Relaxed point defects in KBiO3 (Fd-3m)

Each is one defect in a periodic cell, named by the atoms that it adds and removes. Nearby atoms may have rearranged, and its site needn't be the most stable one. Unless it was free, the lattice is the bulk crystal's, which may come from another functional.

One Bi vacancy (Bi15K16O48, charge -5), loosely relaxed in r2SCAN:
79
Lattice="0 10.9859 0 -10.9859 0 0 0 0 10.9859" pbc="T T T"
Bi -8.296 2.688 0.005
K -2.674 2.67 0.004
Bi -5.492 5.493 0
K -8.318 8.316 0.002
O -6.878 4.106 0.786
O -1.425 9.552 0.88
O -7.328 1.42 1.417
O -0.862 1.432 1.415
O -9.566 3.657 1.416
O -4.155 4.635 1.397
O -6.35 6.833 1.396
O -1.938 6.833 1.385
O -4.149 9.047 1.384
O -9.557 10.119 1.421
O -1.374 4.169 1.935
O -6.814 9.613 1.933
K -2.665 0.007 2.657
K -5.509 2.747 2.75
Bi -0.001 2.686 2.683
K -8.238 5.478 2.747
Bi -2.742 5.495 2.745
Bi -5.489 8.245 2.744
K -10.978 8.315 2.662
Bi -8.298 10.983 2.683
O -9.566 1.419 3.649
O -4.135 6.85 3.605
O -6.883 0.777 4.104
O -10.207 4.103 4.103
O -3.596 4.136 4.138
O -6.848 7.389 4.136
O -1.383 1.933 4.153
O -1.396 6.356 4.157
O -9.051 9.602 4.155
O -4.629 9.592 4.156
O -4.155 1.397 4.626
O -9.588 6.831 4.629
Bi -5.49 0.004 5.496
K -8.243 2.743 5.476
Bi -2.741 2.738 5.495
Bi -10.985 5.493 5.493
K -5.488 5.497 5.497
Bi -8.243 8.244 5.494
K -2.738 8.249 5.509
K -0.002 10.982 5.488
O -1.393 4.152 6.357
O -6.828 9.59 6.357
O -6.357 1.398 6.829
O -1.928 1.379 6.827
O -9.588 4.631 6.829
O -9.603 9.054 6.829
O -4.131 3.599 6.853
O -7.386 6.852 6.852
O -0.777 6.884 6.882
O -4.102 10.207 6.883
O -1.417 9.569 7.341
O -6.845 4.139 7.382
Bi -5.492 2.74 8.24
Bi -8.243 5.491 8.242
K -2.74 5.505 8.243
K -5.475 8.243 8.242
Bi -2.687 0.007 8.302
K -10.983 2.66 8.322
Bi -10.981 8.3 8.302
K -8.317 10.982 8.322
O -4.174 1.37 9.054
O -9.612 6.815 9.054
O -1.432 0.875 9.567
O -6.837 1.943 9.598
O -9.045 4.148 9.599
O -4.634 4.154 9.591
O -6.831 6.352 9.592
O -1.416 7.331 9.57
O -10.117 9.558 9.565
O -3.65 9.569 9.572
O -9.55 1.426 10.114
O -4.104 6.88 10.201
K -0.002 5.488 10.983
Bi -2.685 8.298 10.983
K -5.496 10.984 10.983

One Bi vacancy (Bi15K16O48, charge -3), loosely relaxed in r2SCAN:
79
Lattice="0 10.9859 0 -10.9859 0 0 0 0 10.9859" pbc="T T T"
Bi -8.265 2.717 0.024
K -2.662 2.656 0.005
Bi -5.492 5.492 0
K -0.002 5.487 -0.001
O -6.867 4.116 0.813
O -1.416 9.559 0.812
O -7.326 1.423 1.422
O -0.808 1.423 1.431
O -9.562 3.656 1.422
O -4.135 4.64 1.383
O -1.926 6.838 1.377
O -6.342 6.851 1.382
O -4.138 9.062 1.378
O -9.574 10.175 1.419
O -1.376 4.141 1.928
O -6.843 9.612 1.923
Bi -8.267 0.028 2.715
K -2.662 0 2.666
Bi -10.96 2.72 2.72
Bi -2.74 5.49 2.742
Bi -5.492 8.247 2.74
K -0.01 8.311 2.673
K -5.489 2.757 2.757
K -8.231 5.5 2.753
O -4.133 6.852 3.585
O -9.562 1.424 3.658
O -6.869 0.808 4.115
O -1.378 1.928 4.139
O -10.173 4.119 4.116
O -3.587 4.135 4.136
O -1.383 6.342 4.138
O -6.851 7.403 4.134
O -9.062 9.607 4.136
O -4.639 9.605 4.135
O -4.134 1.382 4.636
O -9.606 6.852 4.641
Bi -5.492 0 5.492
K -0.001 0.001 5.49
Bi -2.739 2.742 5.491
K -8.226 2.759 5.494
K -5.488 5.499 5.497
Bi -0.001 5.49 5.493
Bi -8.244 8.248 5.492
K -2.754 8.231 5.491
O -6.849 9.605 6.349
O -1.377 4.13 6.351
O -6.342 1.385 6.847
O -1.927 1.375 6.836
O -9.605 9.064 6.848
O -4.129 3.587 6.853
O -9.603 4.643 6.851
O -7.402 6.855 6.854
O -0.808 6.869 6.871
O -4.116 10.176 6.871
O -1.421 9.565 7.331
O -6.848 4.138 7.398
Bi -5.491 2.743 8.244
Bi -8.244 5.491 8.248
K -2.747 5.484 8.238
K -5.493 8.232 8.235
K -8.312 0.005 8.314
K -10.975 2.654 8.313
Bi -0.024 8.268 8.269
Bi -2.718 10.965 8.267
O -4.148 1.373 9.058
O -9.61 6.841 9.061
O -1.431 0.838 9.547
O -6.843 1.928 9.607
O -9.06 4.136 9.608
O -4.638 4.134 9.606
O -6.849 6.344 9.604
O -1.419 7.33 9.567
O -10.176 9.571 9.563
O -3.648 9.566 9.568
O -9.557 1.407 10.186
O -4.114 6.87 10.176
K -5.49 0.001 10.984
K -8.319 8.322 10.981
Bi -2.714 8.267 10.967

One Bi vacancy (Bi15K16O48, charge -1, atomic moments summing to 3.4 μB), loosely relaxed in r2SCAN:
79
Lattice="0 10.9859 0 -10.9859 0 0 0 0 10.9859" pbc="T T T"
K -5.439 0.013 0.015
K -2.497 2.502 0
Bi -5.494 5.496 0.002
Bi -8.182 2.719 0.082
O -1.173 9.399 0.544
O -6.857 4.162 0.873
O -4.084 4.619 1.328
O -6.378 6.927 1.315
O -9.71 10.88 1.287
O -9.556 3.611 1.428
O -1.903 6.818 1.351
O -4.068 9.057 1.355
O -7.2 1.491 1.5
O -0.568 1.169 1.583
O -1.365 4.02 1.928
O -6.95 9.642 1.882
Bi -2.729 5.457 2.709
K -8.267 5.586 2.714
Bi -5.519 8.262 2.691
K -0.036 8.316 2.698
K -2.622 10.894 2.723
Bi -8.218 0.142 2.771
Bi -10.894 2.719 2.8
K -5.419 2.821 2.812
O -4.183 6.813 3.483
O -9.48 1.499 3.795
O -9.094 9.637 4.048
O -1.361 1.921 4.129
O -10.103 4.171 4.132
O -1.363 6.311 4.081
O -6.874 7.462 4.131
O -4.69 9.622 4.078
O -6.828 0.885 4.165
O -3.549 4.165 4.171
O -4.071 1.331 4.632
O -9.663 6.928 4.657
Bi -5.484 0.01 5.495
Bi -2.728 2.726 5.494
K -8.102 2.893 5.524
K -5.522 5.523 5.494
Bi -0.004 5.488 5.494
K -2.889 8.104 5.462
Bi -8.284 8.283 5.497
K 0.001 10.984 5.494
O -1.33 4.073 6.348
O -6.925 9.664 6.331
O -4.162 3.555 6.816
O -0.886 6.826 6.823
O -6.308 1.367 6.903
O -1.916 1.363 6.857
O -9.621 4.686 6.91
O -7.459 6.876 6.859
O -9.632 9.098 6.948
O -4.17 10.103 6.854
O -1.498 9.479 7.195
O -6.812 4.185 7.504
K -2.814 5.418 8.176
Bi -0.139 8.215 8.215
Bi -2.721 10.898 8.183
K -8.311 0.043 8.28
K -10.895 2.627 8.264
Bi -5.452 2.73 8.274
Bi -8.264 5.521 8.294
K -5.585 8.267 8.271
O -4.017 1.369 9.061
O -9.643 6.947 9.109
O -1.167 0.57 9.399
O -1.489 7.204 9.488
O -6.818 1.907 9.632
O -9.053 4.066 9.631
O -3.609 9.561 9.56
O -4.62 4.09 9.654
O -6.929 6.377 9.675
O -10.882 9.714 9.701
O -4.165 6.86 10.111
O -9.399 1.169 10.436
Bi -2.722 8.182 10.906
K -0.013 5.437 10.969
K -8.53 8.539 10.978

One Bi vacancy (Bi15K16O48, charge -4, atomic moments summing to 0.8 μB), loosely relaxed in r2SCAN:
79
Lattice="0 10.9859 0 -10.9859 0 0 0 0 10.9859" pbc="T T T"
Bi -8.28 2.704 0.002
K -2.663 2.659 0.002
K -8.33 8.326 0.002
O -6.875 4.109 0.796
O -1.43 9.552 0.855
O -7.332 1.42 1.419
O -0.83 1.409 1.432
O -9.565 3.652 1.419
O -4.148 4.631 1.388
O -6.354 6.839 1.388
O -1.934 6.823 1.381
O -4.161 9.049 1.381
O -9.577 10.153 1.437
O -1.374 4.141 1.929
O -6.842 9.612 1.929
Bi -8.275 0.019 2.709
Bi -10.965 2.709 2.709
Bi -2.742 5.484 2.743
Bi -5.5 8.244 2.743
K -0.01 8.311 2.668
K -2.672 10.974 2.665
K -5.503 2.75 2.752
K -8.236 5.484 2.75
O -4.138 6.847 3.59
O -9.564 1.421 3.657
O -6.874 0.801 4.116
O -1.378 1.926 4.143
O -10.184 4.111 4.116
O -3.594 4.13 4.135
O -1.392 6.343 4.146
O -6.855 7.391 4.134
O -9.056 9.607 4.145
O -4.642 9.594 4.145
O -4.141 1.387 4.634
O -9.599 6.844 4.634
Bi -2.736 2.74 5.491
K -8.235 2.75 5.496
K -5.487 5.497 5.497
Bi -0.002 5.492 5.492
Bi -8.243 8.248 5.491
K -2.748 8.238 5.491
Bi -5.494 10.983 5.491
K 0 10.984 5.49
O -1.384 4.14 6.356
O -6.843 9.599 6.356
O -6.338 1.393 6.839
O -1.927 1.377 6.838
O -9.593 4.647 6.84
O -9.607 9.057 6.838
O -4.125 3.592 6.854
O -7.392 6.859 6.854
O -0.798 6.876 6.871
O -4.109 10.189 6.871
O -1.419 9.567 7.33
O -6.843 4.141 7.392
Bi -5.487 2.746 8.246
Bi -8.238 5.498 8.246
K -2.745 5.502 8.238
K -5.481 8.239 8.238
K -8.315 0.015 8.315
K -10.967 2.667 8.315
Bi -0.018 8.28 8.28
Bi -2.704 10.967 8.281
O -4.145 1.372 9.054
O -9.611 6.84 9.055
O -10.146 9.578 9.55
O -1.41 0.842 9.553
O -6.826 1.935 9.603
O -4.627 4.147 9.598
O -9.05 4.16 9.603
O -6.838 6.359 9.599
O -1.417 7.334 9.568
O -3.649 9.568 9.569
O -9.55 1.431 10.139
O -4.107 6.877 10.194
Bi -5.494 5.491 10.983
K 0 5.49 10.984
Bi -2.699 8.285 10.984
K -5.494 10.984 10.984

One Bi vacancy (Bi15K16O48, charge -2, atomic moments summing to 2.6 μB), loosely relaxed in r2SCAN:
79
Lattice="0 10.9859 0 -10.9859 0 0 0 0 10.9859" pbc="T T T"
Bi -5.469 5.507 0.004
Bi -2.702 8.284 0.015
K -8.628 8.554 0.036
Bi -8.256 2.796 0.063
O -6.826 4.128 0.847
O -1.45 9.539 0.923
O -0.015 1.242 1.213
O -4.091 4.57 1.324
O -1.901 6.771 1.349
O -6.387 6.869 1.35
O -7.377 1.413 1.415
O -4.215 9.074 1.351
O -9.494 3.774 1.488
O -9.87 10.468 1.606
O -1.363 3.964 1.873
O -6.993 9.599 1.915
K -5.45 2.716 2.715
Bi -2.729 5.426 2.687
Bi -5.546 8.245 2.708
K -0.053 8.274 2.746
K -2.728 10.904 2.718
Bi -8.283 0.074 2.79
Bi -10.84 2.743 2.751
K -8.184 5.557 2.807
O -4.164 6.8 3.468
O -9.491 1.505 3.804
O -1.376 1.881 3.985
O -6.842 0.855 4.133
O -3.572 4.104 4.116
O -1.381 6.26 4.099
O -9.061 9.6 4.132
O -4.707 9.599 4.113
O -10.119 4.152 4.151
O -6.833 7.422 4.176
O -4.102 1.33 4.627
O -9.628 6.891 4.674
K -2.883 8.094 5.449
K -0.024 10.944 5.441
Bi -2.72 2.703 5.451
K -8.105 2.884 5.524
Bi -10.98 5.493 5.503
K -5.451 5.502 5.513
Bi -8.247 8.263 5.518
Bi -5.506 10.983 5.505
O -1.337 4.063 6.308
O -6.91 9.663 6.38
O -1.897 1.348 6.807
O -4.114 3.536 6.834
O -6.322 1.379 6.897
O -9.598 4.692 6.898
O -0.861 6.819 6.867
O -7.386 6.867 6.862
O -9.614 9.077 6.878
O -4.155 10.129 6.858
O -1.514 9.465 7.172
O -6.802 4.184 7.487
K -10.944 2.668 8.234
Bi -0.094 8.284 8.209
Bi -2.702 10.895 8.191
K -8.435 0.116 8.281
Bi -5.46 2.734 8.276
K -2.737 5.44 8.262
Bi -8.239 5.55 8.283
K -5.539 8.274 8.297
O -4.04 1.366 9.064
O -9.603 6.979 9.072
O -1.147 0.508 9.395
O -10.514 9.843 9.442
O -6.904 1.929 9.613
O -4.609 4.095 9.644
O -9.067 4.159 9.608
O -1.414 7.356 9.568
O -3.619 9.583 9.573
O -6.874 6.381 9.659
O -4.096 6.878 10.178
O -9.786 1.573 10.419
K -2.425 2.389 10.961
K -0.002 5.487 10.959
K -5.538 10.967 10.951

One interstitial Bi atom (Bi17K16O48, charge +3), loosely relaxed in r2SCAN:
81
Lattice="0 10.9859 0 -10.9859 0 0 0 0 10.9859" pbc="T T T"
Bi -8.25 2.734 0.011
O -1.373 9.611 0.809
O -6.819 4.167 0.922
O -7.412 1.347 1.34
O -9.639 3.572 1.339
O -0.83 1.34 1.388
O -1.904 6.862 1.356
O -4.122 9.077 1.357
O -9.644 10.156 1.388
O -4.275 4.739 1.505
O -6.247 6.709 1.505
O -1.393 4.061 1.84
O -6.924 9.593 1.839
K -5.118 2.074 2.356
K -8.91 5.865 2.355
Bi -8.275 0.016 2.734
Bi -10.969 2.71 2.734
Bi -2.584 5.474 2.744
Bi -5.513 8.401 2.744
K -0.117 8.398 2.844
K -2.587 10.867 2.845
Bi -5.784 5.201 3.004
O -4.28 6.705 3.477
O -9.582 1.403 3.626
O -6.77 0.78 4.005
O -10.206 4.215 4.006
O -3.691 4.16 4.049
O -6.826 7.294 4.049
O -1.409 1.957 4.086
O -9.029 9.576 4.085
O -1.398 6.383 4.16
O -4.604 9.588 4.159
O -4.101 1.341 4.643
O -9.645 6.885 4.643
K -8.031 2.954 5.267
Bi -5.499 0.012 5.506
K -10.925 0.06 5.54
Bi -2.778 2.735 5.481
Bi -10.974 5.487 5.506
Bi -8.25 8.209 5.48
K -2.741 8.246 5.567
K -5.126 5.86 6.131
O -1.413 4.135 6.259
O -6.851 9.573 6.258
O -6.385 1.4 6.818
O -1.927 1.38 6.843
O -9.586 4.601 6.817
O -9.606 9.058 6.842
O -4.107 3.571 6.871
O -0.83 6.834 6.88
O -7.417 6.878 6.87
O -4.152 10.157 6.88
O -6.772 4.213 7.441
O -1.367 9.619 7.378
Bi -2.735 0.004 8.217
K -8.3 0.057 8.16
K -10.929 2.685 8.16
Bi -5.501 2.711 8.206
Bi -8.274 5.484 8.207
Bi -10.982 8.251 8.217
K -2.591 5.376 8.33
K -5.608 8.395 8.329
O -4.151 1.341 9.052
O -9.644 6.834 9.051
O -1.366 0.838 9.588
O -6.85 1.958 9.634
O -9.027 4.135 9.633
O -4.602 4.062 9.61
O -6.923 6.384 9.61
O -1.374 7.408 9.593
O -10.147 9.62 9.588
O -3.577 9.611 9.594
O -9.607 1.378 10.141
O -4.122 6.864 10.116
K -0.114 5.376 10.81
Bi -5.509 5.477 10.796
K -5.608 10.871 10.81
Bi -2.725 8.259 10.945
Bi -10.979 0.006 10.958
K -2.735 2.658 10.958
K -8.328 8.25 10.958

O in place of one K atom (Bi16K15O49, charge +1), loosely relaxed in r2SCAN:
80
Lattice="0 10.9859 0 -10.9859 0 0 0 0 10.9859" pbc="T T T"
Bi -0.005 0.002 0.008
Bi -8.236 2.756 0.011
K -5.481 0.028 0.052
O -6.841 4.12 0.844
O -1.421 9.644 0.837
O -1.813 6.932 1.335
O -7.426 1.414 1.43
O -0.83 1.35 1.423
O -9.58 3.595 1.412
O -4.093 4.699 1.385
O -6.31 6.844 1.423
O -9.627 10.168 1.391
O -4.037 8.924 1.534
O -1.33 4.076 1.807
O -6.895 9.654 1.879
Bi -2.58 5.496 2.576
Bi -8.268 0.023 2.767
K -2.78 0.01 2.772
Bi -10.959 2.737 2.75
K -5.568 2.846 2.835
K -10.961 8.278 2.765
Bi -5.616 8.291 2.764
K -8.097 5.396 2.909
O -9.646 1.371 3.658
O -4.162 6.605 3.799
O -1.557 2.087 4.031
O -6.84 0.814 4.106
O -10.183 4.124 4.119
O -3.706 4.354 4.141
O -1.382 6.3 4.075
O -6.885 7.418 4.138
O -9.061 9.618 4.133
O -4.664 9.561 4.149
O -4.767 5.362 4.295
O -9.63 6.873 4.649
O -4.148 1.415 4.678
K -8.112 2.869 5.442
Bi -10.978 5.493 5.502
Bi -8.258 8.234 5.524
Bi -5.517 10.982 5.524
K -0.049 10.957 5.48
Bi -2.768 2.691 5.633
K -2.81 8.159 5.57
O -1.413 4.135 6.322
O -6.879 9.608 6.352
O -0.84 6.868 6.842
O -4.097 10.166 6.844
O -1.869 1.332 6.901
O -6.344 1.365 6.888
O -4.14 3.575 6.891
O -9.631 4.646 6.875
O -7.45 6.883 6.891
O -9.653 9.099 6.858
O -1.418 9.582 7.432
O -6.903 4.087 7.46
K -2.879 5.569 8.128
K -5.424 8.097 8.096
Bi -8.236 5.493 8.236
Bi -0.003 8.236 8.239
Bi -5.524 2.745 8.262
K -10.98 2.76 8.266
K -8.25 10.981 8.261
Bi -2.764 10.966 8.271
O -4.126 1.371 9.067
O -9.623 6.864 9.065
O -1.393 0.822 9.635
O -9.062 4.129 9.631
O -4.655 4.113 9.63
O -6.87 6.35 9.623
O -1.404 7.398 9.584
O -10.177 9.601 9.634
O -3.662 9.614 9.636
O -6.856 1.885 9.663
O -9.63 1.39 10.18
O -4.108 6.86 10.184
K -10.925 5.504 10.945
K -2.771 2.708 10.976
Bi -5.508 5.497 10.972
K -8.255 8.231 10.984
Bi -2.748 8.263 10.953

O in place of one K atom (Bi16K15O49, charge -1), loosely relaxed in r2SCAN:
80
Lattice="0 10.9859 0 -10.9859 0 0 0 0 10.9859" pbc="T T T"
K -2.792 2.741 0.026
Bi -5.493 5.49 0.012
O -6.858 4.126 0.849
O -1.366 9.622 0.825
O -0.829 1.4 1.327
O -1.893 6.855 1.328
O -4.133 9.086 1.333
O -9.584 10.153 1.327
O -7.367 1.401 1.365
O -9.575 3.619 1.378
O -4.137 4.643 1.391
O -6.347 6.857 1.383
O -1.357 4.14 1.875
O -6.847 9.623 1.877
Bi -8.218 0.005 2.71
K -2.802 0.061 2.678
Bi -10.979 2.761 2.709
Bi -2.745 5.508 2.728
K -10.934 8.196 2.682
Bi -5.483 8.238 2.737
K -5.686 3.064 3.14
K -7.992 5.336 3.069
O -9.641 1.341 3.508
O -4.075 6.909 3.511
O -6.895 0.836 4.123
O -1.356 1.901 4.083
O -10.159 4.089 4.128
O -3.481 4.115 4.096
O -1.346 6.351 4.084
O -6.853 7.479 4.12
O -9.079 9.624 4.077
O -4.632 9.639 4.081
O -4.125 1.405 4.639
O -9.586 6.866 4.646
K -0.103 10.881 5.362
Bi -5.481 0.007 5.454
Bi -2.711 2.748 5.47
Bi -10.979 5.508 5.464
K -2.889 8.097 5.538
Bi -8.232 8.277 5.467
K -8.455 2.535 5.583
O -6.602 4.43 5.864
O -1.337 4.119 6.312
O -6.863 9.652 6.31
O -1.869 1.339 6.826
O -0.817 6.874 6.847
O -9.654 9.121 6.815
O -4.113 10.174 6.842
O -6.294 1.346 6.869
O -9.648 4.691 6.88
O -3.948 3.512 6.967
O -7.502 7.073 7.006
O -6.958 4.042 7.161
O -1.409 9.579 7.355
K -2.834 5.574 8.125
K -5.393 8.131 8.106
Bi -5.399 2.706 8.214
Bi -8.291 5.587 8.222
Bi -0.009 8.265 8.212
Bi -2.724 10.973 8.214
K -0.029 2.77 8.255
K -8.206 10.955 8.252
O -4.098 1.332 9.1
O -9.664 6.886 9.113
O -6.878 1.968 9.549
O -1.364 0.829 9.592
O -9.032 4.114 9.562
O -4.674 4.144 9.587
O -6.835 6.301 9.582
O -1.391 7.423 9.575
O -10.154 9.632 9.584
O -3.577 9.602 9.58
O -9.595 1.391 10.146
O -4.119 6.861 10.16
Bi -10.977 0.008 10.97
K -5.493 0.017 10.978
Bi -8.214 2.772 10.981
K -10.982 5.486 10.969
K -8.222 8.219 10.979
Bi -2.744 8.245 10.974

O in place of one K atom (Bi16K15O49, charge +2, atomic moments summing to 0.9 μB), loosely relaxed in r2SCAN:
80
Lattice="0 10.9859 0 -10.9859 0 0 0 0 10.9859" pbc="T T T"
K -5.468 0.065 0.036
K -2.79 2.681 0.001
Bi -8.226 2.761 0.01
Bi -0.009 10.982 0.002
O -1.435 9.649 0.84
O -6.819 4.121 0.872
O -1.752 6.936 1.292
O -0.83 1.336 1.436
O -7.429 1.431 1.441
O -9.564 3.594 1.416
O -6.306 6.848 1.44
O -9.647 10.176 1.403
O -4.094 4.708 1.467
O -4.002 8.859 1.59
O -1.292 4.053 1.747
O -6.924 9.699 1.809
Bi -2.495 5.491 2.498
Bi -10.948 2.724 2.744
Bi -5.679 8.368 2.729
Bi -8.284 0.041 2.764
K -2.785 0 2.784
K -5.555 2.785 2.827
K -0.007 8.307 2.79
K -8.128 5.418 2.891
O -9.648 1.379 3.684
O -4.195 6.56 3.761
O -1.593 2.128 4.001
O -6.847 0.807 4.103
O -10.208 4.144 4.093
O -1.473 6.28 4.096
O -6.866 7.423 4.13
O -9.042 9.601 4.106
O -4.703 9.572 4.147
O -3.769 4.415 4.179
O -4.561 5.48 4.517
O -9.653 6.871 4.641
O -4.145 1.41 4.704
K -8.106 2.884 5.432
Bi -10.978 5.478 5.512
Bi -8.26 8.231 5.514
K -0.04 10.917 5.464
Bi -5.54 10.984 5.54
K -2.842 8.182 5.569
Bi -2.727 2.62 5.677
O -1.435 4.135 6.308
O -6.89 9.603 6.354
O -0.858 6.863 6.819
O -4.106 10.178 6.85
O -1.81 1.288 6.925
O -6.357 1.38 6.891
O -4.128 3.564 6.866
O -9.624 4.631 6.871
O -7.446 6.862 6.853
O -9.658 9.083 6.85
O -6.853 4.124 7.439
O -1.438 9.557 7.423
K -2.885 5.564 8.133
K -5.438 8.097 8.106
Bi -8.22 5.49 8.224
Bi -0.015 8.231 8.231
K -8.267 0.001 8.261
K -10.973 2.763 8.288
Bi -5.519 2.755 8.261
Bi -2.76 10.94 8.287
O -4.109 1.382 9.037
O -9.621 6.859 9.023
O -1.404 0.814 9.646
O -9.032 4.124 9.618
O -6.876 6.353 9.627
O -1.418 7.389 9.563
O -10.195 9.595 9.628
O -3.689 9.605 9.646
O -6.853 1.899 9.658
O -4.647 4.115 9.651
O -9.63 1.391 10.202
O -4.097 6.843 10.214
K -10.895 5.497 10.899
Bi -2.741 8.269 10.943
Bi -5.519 5.503 10.977
K -8.294 8.216 10.979

O in place of one Bi atom (Bi15K16O49, charge +1), loosely relaxed in r2SCAN:
80
Lattice="0 10.9859 0 -10.9859 0 0 0 0 10.9859" pbc="T T T"
K -5.437 0.023 0
Bi -8.205 2.715 0.011
K -8.268 8.289 -0.001
O -0.56 10.968 0.615
O -6.894 4.125 0.867
O -1.289 9.91 0.981
O -0.957 1.054 1.31
O -4.075 4.67 1.332
O -6.285 6.872 1.339
O -7.308 1.417 1.415
O -9.625 3.579 1.386
O -1.874 6.925 1.364
O -4.023 9.056 1.386
O -9.562 10.214 1.377
O -1.37 4.051 1.869
O -6.794 9.615 1.878
Bi -8.189 0.013 2.711
Bi -2.731 5.49 2.726
K -8.255 5.556 2.711
Bi -5.485 8.226 2.743
K -10.95 8.277 2.74
Bi -10.916 2.84 2.827
K -5.527 2.83 2.819
K -2.894 0.002 2.873
O -9.645 1.365 3.543
O -4.113 6.849 3.551
O -1.399 1.925 4.011
O -6.884 0.843 4.13
O -3.555 4.137 4.118
O -1.333 6.306 4.071
O -6.864 7.39 4.107
O -9.028 9.614 4.082
O -10.086 4.166 4.162
O -4.698 9.586 4.155
O -9.627 6.887 4.65
O -4.16 1.395 4.687
K -0.022 10.948 5.427
Bi -5.519 -0.001 5.519
Bi -2.749 2.748 5.485
Bi -10.968 5.521 5.518
K -5.488 5.503 5.509
Bi -8.227 8.239 5.48
K -2.809 8.162 5.522
K -8.279 2.705 5.552
O -1.342 4.103 6.284
O -6.886 9.621 6.348
O -1.882 1.358 6.781
O -9.632 9.062 6.791
O -6.359 1.36 6.879
O -4.111 3.585 6.863
O -9.634 4.661 6.895
O -0.866 6.846 6.899
O -7.414 6.873 6.874
O -4.134 10.137 6.885
O -1.412 9.563 7.327
O -6.867 4.118 7.404
Bi -5.49 2.737 8.221
Bi -8.238 5.488 8.235
Bi -0.012 8.259 8.205
Bi -2.714 10.972 8.19
K -8.33 0.017 8.294
K -0.011 2.675 8.281
K -2.712 5.415 8.263
K -5.559 8.282 8.283
O -4.093 1.367 9.019
O -9.627 6.85 9.077
O -1.409 0.764 9.57
O -6.808 1.906 9.621
O -9.07 4.122 9.626
O -4.663 4.084 9.626
O -6.89 6.314 9.625
O -1.386 7.401 9.624
O -10.138 9.507 9.564
O -3.553 9.604 9.636
O -4.163 6.808 10.081
O -9.598 1.463 10.209
Bi -2.834 8.136 10.91
K -2.754 2.679 10.961
K -10.984 5.482 10.971
Bi -5.519 5.454 10.966

O in place of one Bi atom (Bi15K16O49, charge +3), loosely relaxed in r2SCAN:
80
Lattice="0 10.9859 0 -10.9859 0 0 0 0 10.9859" pbc="T T T"
K -5.498 0.016 0.01
K -8.34 8.293 0.001
Bi -8.141 2.863 0.097
O -1.284 9.622 0.374
O -10.496 0.536 0.482
O -6.813 4.187 0.957
O -0.468 1.327 1.239
O -4.053 4.696 1.299
O -6.336 6.965 1.296
O -4.079 9.078 1.342
O -9.713 10.605 1.265
O -7.354 1.436 1.413
O -9.575 3.65 1.412
O -1.916 6.888 1.352
O -1.371 4.032 1.91
O -6.969 9.65 1.886
K -0.005 8.292 2.647
K -2.694 0.005 2.654
Bi -2.743 5.497 2.732
Bi -5.514 8.269 2.712
Bi -8.147 0.12 2.84
K -5.387 2.788 2.773
Bi -10.89 2.861 2.845
K -8.207 5.596 2.781
O -4.152 6.863 3.518
O -9.583 1.427 3.633
O -1.353 1.902 4.048
O -1.308 6.307 4.024
O -9.099 9.649 4.019
O -4.708 9.715 3.999
O -3.539 4.145 4.144
O -6.855 7.474 4.134
O -6.819 0.992 4.168
O -10.033 4.184 4.176
O -9.693 6.967 4.646
O -4.014 1.286 4.691
K -2.764 8.242 5.347
Bi -5.518 0.008 5.468
K -0.004 0.003 5.479
Bi -2.726 2.735 5.488
K -5.501 5.514 5.488
Bi -0.003 5.512 5.477
Bi -8.278 8.27 5.475
K -8.21 2.789 5.595
O -1.311 4.049 6.299
O -6.986 9.712 6.281
O -4.153 3.52 6.833
O -0.963 6.84 6.778
O -7.468 6.865 6.835
O -4.216 10.004 6.773
O -9.686 4.7 6.933
O -9.645 9.081 6.912
O -6.288 1.281 6.978
O -1.897 1.368 6.973
O -6.848 4.143 7.448
O -1.401 9.63 7.37
K -2.838 5.449 8.149
Bi -0.086 8.124 8.146
Bi -2.915 10.873 8.075
Bi -8.254 5.499 8.246
K -5.646 8.249 8.231
K -8.324 0.002 8.297
Bi -5.499 2.739 8.26
K -10.979 2.761 8.255
O -4.004 1.375 9.092
O -9.629 6.896 9.077
O -1.458 7.334 9.53
O -6.932 1.904 9.639
O -9.076 4.036 9.617
O -3.621 9.632 9.589
O -4.692 4.05 9.676
O -6.96 6.308 9.679
O -10.624 9.629 9.71
O -4.211 6.842 10.022
O -0.908 10.101 10.083
O -9.735 1.326 10.51
Bi -2.843 8.124 10.899
K -2.711 2.779 10.972
Bi -5.51 5.512 10.985
K -0.016 5.485 10.97
